Relaxed structures: Fd-3m MgAl2O4(100) on P4/nmm BaHfN2(001)

1 cell of MgAl2O4(100) on 2 of BaHfN2(001), with [01-1] along [110]; the film is strained by +2.3% and +2.3% in the plane and −2.5% along its normal. The learned potential PET-MAD placed the film on the substrate, for up to three pairs of terminations. DFT then relaxed up to 6 Å on each side of the interface, with the rest of the substrate held and the rest of the film rigid, and the same atoms of each slab alone.

The interface (18 Al, 12 Ba, 12 Hf, 9 Mg, 24 N and 36 O atoms), relaxed in r2SCAN+rVV10:
111
Lattice="4.1228 4.1228 0 -4.1228 4.1228 0 0 0 56" pbc="T T F"
Ba 0.004 2.057 6.627
Ba 0.004 6.18 6.627
N -2.068 4.116 6.975
N 2.055 4.116 6.975
Hf -2.062 4.12 8.939
Hf 2.061 4.12 8.939
N 0 4.122 9.66
N -2.06 6.182 9.662
N 2.062 6.182 9.662
N 0 8.244 9.66
Hf 0.001 2.061 10.371
Hf 0.001 6.183 10.371
N 0 2.061 12.35
N 0 6.184 12.35
Ba -2.061 4.123 12.567
Ba 2.061 4.123 12.567
Ba 0 2.061 15.099
Ba 0 6.184 15.099
N -2.061 4.123 15.317
N 2.061 4.123 15.317
Hf -2.061 4.123 17.296
Hf 2.061 4.123 17.296
N 0 0 18.011
N -2.061 2.061 18.011
N 2.061 2.061 18.011
N 0 4.123 18.011
Hf 0 2.061 18.726
Hf 0 6.184 18.726
N 0 2.061 20.706
N 0 6.184 20.706
Ba -2.061 4.123 20.923
Ba 2.061 4.123 20.923
Ba 0 2.061 23.455
Ba 0 6.184 23.455
N -2.061 4.123 23.672
N 2.061 4.123 23.672
Hf -2.068 4.125 25.644
Hf 2.063 4.128 25.649
N -0.005 4.147 26.327
N -2.048 6.188 26.331
N 2.04 6.19 26.357
N -0.002 8.228 26.392
Hf 0.001 2.082 27.061
Hf -0.007 6.177 27.076
N 0.061 2.18 28.981
N -0.063 6.173 29.085
Ba -2.099 4.101 29.314
Ba 2.061 3.998 29.457
Al 0.066 6.045 30.927
O 1.771 6.143 31.087
O -1.579 5.764 31.385
Mg -1.173 2.426 32.485
O 2.545 3.798 33.221
Al -1.77 5.978 33.185
O 0.161 6.151 33.232
O 0.388 1.66 33.348
O -1.963 3.963 33.413
Al 0.227 7.968 33.522
Mg 1.277 4.879 34.246
O -1.921 5.835 35.161
Al 0.292 1.85 35.286
O -1.658 1.954 35.334
Al -1.774 3.911 35.284
O -3.713 4.047 35.31
O 0.144 3.765 35.355
Mg -0.782 6.967 36.271
Al -1.784 1.838 37.246
O 0.152 1.968 37.17
O -1.659 3.77 37.169
Al 0.277 3.9 37.246
O 2.214 4.03 37.323
O 0.403 5.831 37.323
Mg -2.815 4.93 38.228
O 0.406 4.025 39.135
O 2.209 5.837 39.134
Al 2.338 3.9 39.211
Al 0.276 5.961 39.211
O -1.655 6.087 39.287
O 0.148 7.897 39.287
Mg -0.754 2.869 40.195
O 2.464 3.77 41.099
O 0.152 6.091 41.099
Al -3.846 3.9 41.176
Al -1.784 5.961 41.175
O 0.403 1.709 41.252
O -1.909 4.03 41.252
Mg 1.308 4.93 42.157
Al 0.276 1.838 43.14
Al -1.784 3.9 43.14
O -3.716 4.025 43.064
O -1.914 5.836 43.064
O -1.655 1.964 43.216
O 0.148 3.774 43.217
Mg -0.798 7.032 44.112
O 0.15 1.962 45.044
O -1.666 3.767 45.017
Al -1.751 1.84 45.124
Al 0.268 3.918 45.087
O 0.451 5.906 45.093
O 2.191 4.055 45.228
Mg -2.915 4.81 46.098
O 0.32 4.156 46.909
Al 0.265 6.058 46.889
O 2.177 5.886 47.15
O -1.62 5.965 47.087
Al 2.214 3.901 47.198
O -0.02 7.841 47.224
Mg -0.612 3.138 48.32
Al -2.032 5.742 48.817
O 1.381 3.156 48.919
O -1.609 4.278 49.439

The strained slab of Fd-3m MgAl2O4(100) alone (18 Al, 9 Mg and 36 O atoms), relaxed in r2SCAN+rVV10:
63
Lattice="4.1228 4.1228 0 -4.1228 4.1228 0 0 0 32" pbc="T T F"
O 1.906 6.186 6.745
O -1.108 5.083 7.277
Al 0.44 5.769 7.36
Mg -1.052 3.045 7.846
O 2.503 3.628 8.966
Al -1.816 5.865 8.99
O 0.326 1.704 9.052
O 0.249 6.148 9.103
O -2.059 3.966 9.282
Al 0.161 8.035 9.304
Mg 1.407 4.858 10.083
O -1.962 5.838 10.964
Al 0.252 1.898 11.067
O 0.132 3.801 11.147
Al -1.823 3.916 11.103
O -3.808 4.096 11.099
O -1.676 1.984 11.176
Mg -0.817 6.974 12.08
O 0.13 1.995 12.979
O -1.681 3.797 12.979
Al -1.806 1.865 13.056
Al 0.255 3.927 13.056
O 2.192 4.057 13.133
O 0.381 5.859 13.133
Mg -2.837 4.957 14.037
O 0.384 4.052 14.944
O 2.187 5.864 14.944
Al 2.316 3.927 15.021
Al 0.254 5.988 15.021
O -1.677 6.114 15.097
O 0.126 7.924 15.097
Mg -0.776 2.896 16.004
O 2.442 3.797 16.908
O 0.13 6.118 16.909
Al -3.868 3.927 16.985
Al -1.806 5.988 16.985
O 0.381 1.736 17.062
O -1.931 4.057 17.062
Mg 1.286 4.957 17.966
Al 0.254 1.865 18.95
Al -1.806 3.927 18.95
O -3.738 4.052 18.873
O -1.936 5.864 18.873
O -1.677 1.991 19.026
O 0.126 3.801 19.026
Mg -0.82 7.059 19.922
O -1.688 3.794 20.826
Al -1.773 1.868 20.933
O 0.128 1.989 20.854
Al 0.246 3.945 20.897
O 0.429 5.933 20.903
O 2.169 4.082 21.038
Mg -2.937 4.837 21.907
O 0.298 4.183 22.719
Al 0.243 6.085 22.699
O -1.642 5.992 22.896
Al 2.192 3.928 23.007
O 2.155 5.913 22.959
O -0.042 7.869 23.034
Mg -0.634 3.165 24.13
Al -2.054 5.769 24.627
O 1.359 3.183 24.728
O -1.631 4.305 25.248
